Relaxed surfaces of Bi4InSc3O16 (P2)

Miller indices refer to the conventional cell with roughly a = 4.9 Å, b = 5.8 Å, c = 10.7 Å, beta = 91.4°. A slab's termination, or an adsorbate's site, needn't be the most stable one. Unless it was free, the lattice is the bulk crystal's, which may come from another functional.

A (110) slab (12 Bi, 3 In, 48 O and 9 Sc atoms), relaxed in r2SCAN with the first 28 atoms held:
72
Lattice="7.6179 0 0 0.1704 10.6799 0 0 0 26.174" pbc="T T F"
O 4.809 1.628 11.205
O 1.072 3.449 11.213
O 4.935 6.933 11.201
O 1.137 8.783 11.214
O 2.176 0.747 12.455
O 6.042 4.223 12.46
O 2.261 6.056 12.473
O 6.14 9.526 12.486
Sc 1.198 2.483 13.085
Bi 4.976 2.486 13.054
Sc 1.282 7.795 13.087
Bi 5.054 7.794 13.061
O 6.927 1.528 13.239
O 3.22 8.684 13.218
O 3.138 3.378 13.259
O 7.015 6.861 13.258
O 4.557 0.743 14.193
O 0.788 4.213 14.18
O 4.614 6.047 14.184
O 0.855 9.523 14.183
Sc 2.716 5.116 14.334
Bi 6.574 5.115 14.376
In 2.83 10.455 14.359
Bi 6.663 10.455 14.379
O 1.633 1.557 14.961
O 5.513 3.379 14.969
O 1.759 6.862 14.956
O 5.579 8.712 14.969
O 6.842 1.331 7.883
O 3.007 8.824 7.94
O 1.922 9.379 8.337
O 5.65 1.179 8.499
O 1.687 4.2 8.707
O 5.954 6.509 8.83
Bi 0.245 7.649 9.207
Bi 0.531 2.579 9.291
O 6.302 9.015 9.345
O 2.527 1.494 9.392
O 2.68 6.828 9.439
Sc 4.482 7.843 9.392
Sc 4.395 2.585 9.478
O 6.252 3.495 9.516
O 4.016 4.331 10.384
O 4.061 9.643 10.399
O 0.148 0.797 10.475
Sc 5.939 5.227 10.528
Bi 2.147 5.189 10.595
O 0.225 6.099 10.623
In 6.048 10.56 10.648
Bi 2.21 10.482 10.662
O 6.576 0.764 16.167
O 6.678 5.958 16.219
O 2.989 4.236 16.3
O 2.829 9.524 16.419
Sc 5.56 2.52 16.731
Bi 1.912 7.593 16.787
Bi 1.804 2.511 16.862
O 7.513 3.238 16.964
Sc 5.768 7.676 17.137
O 0.148 8.542 17.087
O 3.785 1.438 17.156
O 3.805 7.068 17.298
In 7.385 10.406 17.83
Sc 7.126 5.064 18.014
O 1.386 6.056 18.038
O 1.263 0.778 18.125
O 5.547 9.605 18.136
O 5.367 3.852 18.158
Bi 3.516 10.415 18.241
Bi 3.499 4.97 18.443
O 2.139 3.336 18.718
O 6.107 6.559 18.653

A (110) slab (12 Bi, 3 In, 48 O and 9 Sc atoms), relaxed in r2SCAN with the first 24 atoms held:
72
Lattice="7.6179 0 0 0.1704 10.6799 0 0 0 24.925" pbc="T T F"
O 2.176 0.747 11.205
O 6.042 4.223 11.211
O 2.261 6.056 11.223
O 6.14 9.526 11.236
Sc 1.198 2.483 11.836
Bi 4.976 2.486 11.805
Sc 1.282 7.795 11.837
Bi 5.054 7.794 11.812
O 6.927 1.528 11.99
O 3.138 3.378 12.01
O 7.015 6.861 12.009
O 3.22 8.684 11.968
O 4.557 0.743 12.944
O 0.788 4.213 12.931
O 4.614 6.047 12.935
O 0.855 9.523 12.934
Sc 2.716 5.116 13.084
Bi 6.574 5.115 13.126
In 2.83 10.455 13.109
Bi 6.663 10.455 13.13
O 1.633 1.557 13.712
O 5.513 3.379 13.719
O 1.759 6.862 13.707
O 5.579 8.712 13.72
O 6.085 1.271 7.53
O 1.408 4.067 7.457
O 1.787 9.502 7.486
O 5.372 6.287 7.555
O 2.505 1.584 8.107
Bi 0.258 2.477 8.134
O 2.492 6.809 8.106
Sc 4.444 7.789 8.115
O 6.439 8.791 8.09
Sc 4.467 2.497 8.2
O 6.198 3.65 8.234
Bi 0.682 7.951 8.245
O 4.171 9.725 8.983
O 3.888 4.248 9.128
Sc 5.772 5.327 9.21
O 0.135 6.18 9.207
Bi 2.025 5.079 9.338
In 6.127 10.539 9.301
Bi 2.348 10.586 9.326
O 0.238 0.788 9.391
O 4.807 1.592 9.956
O 0.947 3.395 9.997
O 4.815 7.016 9.964
O 1.216 8.833 10.027
O 6.596 0.716 14.939
O 2.774 4.091 14.907
O 6.84 5.893 14.972
O 3.114 9.525 14.973
O 3.594 1.501 15.631
Bi 1.643 2.339 15.614
Sc 5.512 2.389 15.597
Bi 2.005 7.835 15.594
O 3.887 6.739 15.736
Sc 5.863 7.571 15.732
O 0.147 8.644 15.795
O 7.405 3.147 15.959
Bi 3.328 4.961 16.69
O 5.174 4.089 16.787
Sc 7.203 5.096 16.814
O 1.529 6.117 16.831
O 5.446 9.221 16.791
Bi 3.799 10.44 16.823
In 7.2 10.447 16.787
O 1.324 0.681 16.868
O 5.37 1.045 17.389
O 2.14 3.463 17.446
O 6.25 6.582 17.373
O 2.616 8.878 17.489

A (11-2) slab (16 Bi, 4 In, 64 O and 12 Sc atoms), relaxed in r2SCAN with the first 40 atoms held:
96
Lattice="7.6179 0 0 1.4356 12.9409 0 0 0 26.7344" pbc="T T F"
O 4.809 6.408 11.033
O 1.759 12.848 11.05
Bi 2.051 4.619 11.594
In 5.836 4.608 11.577
Sc 2.716 11.064 11.557
Bi 6.574 11.088 11.591
O 6.226 2.503 11.676
O 3.138 9.025 11.69
O 3.861 3.747 11.976
Bi 4.976 8.18 12.041
O 8.405 10.24 11.956
Bi 0.443 1.688 12.065
Sc 4.288 1.703 12.085
Sc 1.198 8.196 12.068
O 2.176 6.416 12.562
O 6.702 12.872 12.594
O 6.927 7.507 12.747
O 2.403 1.043 12.767
O 0.967 3.543 13.086
O 5.513 10.018 13.082
O 2.866 11.372 13.649
O 5.97 4.886 13.69
O 7.62 0.917 13.994
O 4.557 7.422 13.98
O 4.765 2.029 14.149
O 1.633 8.53 14.133
Sc 5.722 0.245 14.656
Bi 1.962 0.269 14.69
In 2.66 6.73 14.676
Bi 6.493 6.741 14.693
O 3.05 4.625 14.775
O 7.58 11.147 14.789
O 0.684 5.869 15.075
Bi 1.799 10.302 15.14
O 5.229 12.362 15.055
Sc 1.111 3.825 15.184
Bi 4.884 3.81 15.164
Sc 5.639 10.318 15.167
O 2.091 2.053 15.693
O 6.618 8.538 15.661
O 1.735 7.02 7.549
O 4.785 0.533 7.557
O 3.38 3.154 7.733
O 8.025 4.223 7.833
O 7.861 9.552 7.845
O 4.966 10.654 7.952
O 1.726 0.397 8.458
In 1.493 2.567 8.478
O 6.263 6.885 8.474
Sc 6.01 9.036 8.513
Bi 5.075 2.391 8.563
Bi 2.003 8.861 8.582
O 7.042 1.652 8.682
O 3.973 8.136 8.7
Bi 8.125 5.959 8.849
Bi 5.022 12.43 8.883
Sc 4.367 6.099 9.057
Sc 8.893 12.564 9.095
O 5.372 4.285 9.41
O 2.278 10.759 9.451
O 2.521 5.332 9.678
O 7.048 11.837 9.704
O 4.091 1.339 10.062
O 1.041 7.791 10.068
O 1.526 2.733 10.603
O 6.056 9.219 10.557
O 7.724 5.251 10.844
O 4.602 11.698 10.868
O 6.859 3.207 15.889
O 3.765 9.682 15.88
O 5.407 5.696 16.185
O 2.331 12.171 16.176
O 5.898 0.648 16.663
O 2.841 7.125 16.719
O 4.413 3.081 17.061
O 1.364 9.617 17.084
O 1.582 4.162 17.298
O 6.063 10.647 17.3
Sc 2.552 2.332 17.656
In 7.128 8.818 17.719
Bi 6.44 2.467 17.868
Bi 3.375 8.965 17.888
O 2.969 0.312 18.048
O 7.506 6.744 18.118
Sc 5.45 5.842 18.237
Bi 1.868 6.045 18.196
Sc 2.366 12.332 18.227
Bi 6.376 12.528 18.168
O 0.676 1.549 18.26
O 5.211 8.008 18.32
O 6.501 4.24 18.805
O 3.431 10.737 18.825
O 3.612 5.337 18.942
O 8.137 11.845 18.908
O 5.228 1.427 19.195
O 2.172 7.9 19.206

A (011) slab (12 Bi, 3 In, 48 O and 9 Sc atoms), relaxed in r2SCAN with the first 32 atoms held:
72
Lattice="4.9191 0 0 0.2639 12.1596 0 0 0 30.1587" pbc="T T F"
O 3.615 4.703 11.855
O 3.945 10.778 11.863
O 1.362 6.026 12.493
O 1.295 12.064 12.558
O 1.304 3.059 12.75
O 1.238 9.148 12.751
Bi 4.99 7.437 13.216
Sc 2.392 1.352 13.269
In 2.46 4.651 13.717
Bi 5.051 10.744 13.74
O 3.557 2.878 14.208
O 3.888 9.035 14.208
O 3.825 6.134 14.423
O 3.732 12.153 14.433
O 1.259 1.321 15.088
O 1.176 7.374 15.096
O 1.095 4.44 15.346
O 1.451 10.562 15.3
Bi 4.848 2.72 15.785
Sc 2.527 8.848 15.81
Sc 2.591 12.104 16.237
Bi 4.919 6.058 16.298
O 3.743 4.334 16.753
O 3.66 10.393 16.77
O 3.681 1.401 16.971
O 3.615 7.485 16.963
O 1.362 8.809 17.601
O 1.031 2.687 17.666
O 1.304 5.842 17.858
O 1.238 11.931 17.859
Bi 4.99 10.219 18.324
Sc 2.392 4.134 18.377
O 1.75 0.48 7.497
O 1.047 6.639 7.48
O 1.076 9.578 7.456
Bi 4.913 4.88 8.051
Sc 2.44 10.85 8.167
Bi 0.257 8.142 8.607
In 2.604 1.721 8.802
O 3.799 6.347 9.026
O 4.018 12.153 9.068
O 3.625 9.321 9.204
O 3.757 3.308 9.313
O 1.131 4.625 9.872
O 1.586 10.748 10.029
O 1.085 1.675 10.259
O 1.423 7.797 10.254
Sc 2.524 6.087 10.681
Bi 5.13 12.094 10.73
Sc 2.618 9.302 11.111
Bi 4.914 3.29 11.162
O 3.726 1.552 11.632
O 3.669 7.603 11.659
Bi 4.813 1.365 18.811
In 2.457 7.44 18.858
O 3.577 5.643 19.242
O 3.877 11.862 19.258
O 3.441 2.723 19.505
O 3.8 8.951 19.656
O 1.151 10.206 20.117
O 1.343 4.153 20.309
O 1.101 1.237 20.448
O 1.138 7.158 20.518
Sc 2.438 11.625 20.658
Bi 4.728 5.412 20.903
Sc 2.489 2.73 21.281
Bi 4.956 8.702 21.502
O 3.879 3.933 22.007
O 3.888 6.904 22.002
O 3.169 0.924 22.129
O 3.182 10.777 22.339
O 2.604 12.05 22.725
